Relaxed structures: Im-3m Cs(100) on Fm-3m SrS(100)

1 cell of Cs(100) on 2 of SrS(100), with [010] along [001]; the film is strained by −2.2% and −2.2% in the plane and +0.5% along its normal. The learned potential PET-MAD placed the film on the substrate, for up to three pairs of terminations. DFT then relaxed up to 6 Å on each side of the interface, with the rest of the substrate held and the rest of the film rigid, and the same atoms of each slab alone.

The interface (Cs4S12Sr12), relaxed in r2SCAN+rVV10:
28
Lattice="4.2603 4.2603 0 -4.2603 4.2603 0 0 0 40.96" pbc="T T F"
S 0.004 0.003 6.531
S 0.004 4.264 6.531
Sr -2.126 2.133 6.577
Sr -2.126 6.393 6.577
S -2.127 2.134 9.534
S 2.133 2.134 9.534
Sr -4.255 4.264 9.518
Sr 0.005 4.264 9.518
S 0 0 12.54
Sr -2.13 2.13 12.54
Sr 2.13 2.13 12.54
S 0 4.26 12.54
Sr 0 0 15.553
S -2.13 2.13 15.553
S 2.13 2.13 15.553
Sr 0 4.26 15.553
Sr 2.123 2.128 18.568
S -0.005 4.261 18.558
S 4.255 4.256 18.558
Sr 2.127 6.389 18.561
Sr 4.247 4.249 21.521
Sr -0.01 4.265 21.523
S 2.126 6.389 21.522
S 2.111 2.126 21.61
Cs 1.887 2.083 25.166
Cs 1.844 6.316 28.173
Cs 1.798 2.045 31.327
Cs 1.824 6.318 34.531

The strained slab of Im-3m Cs(100) alone (Cs4), relaxed in r2SCAN+rVV10:
4
Lattice="4.2603 4.2603 0 -4.2603 4.2603 0 0 0 23.04" pbc="T T F"
Cs 1.768 2.048 6.757
Cs 1.73 6.302 9.985
Cs 1.755 2.031 13.079
Cs 1.78 6.304 16.283
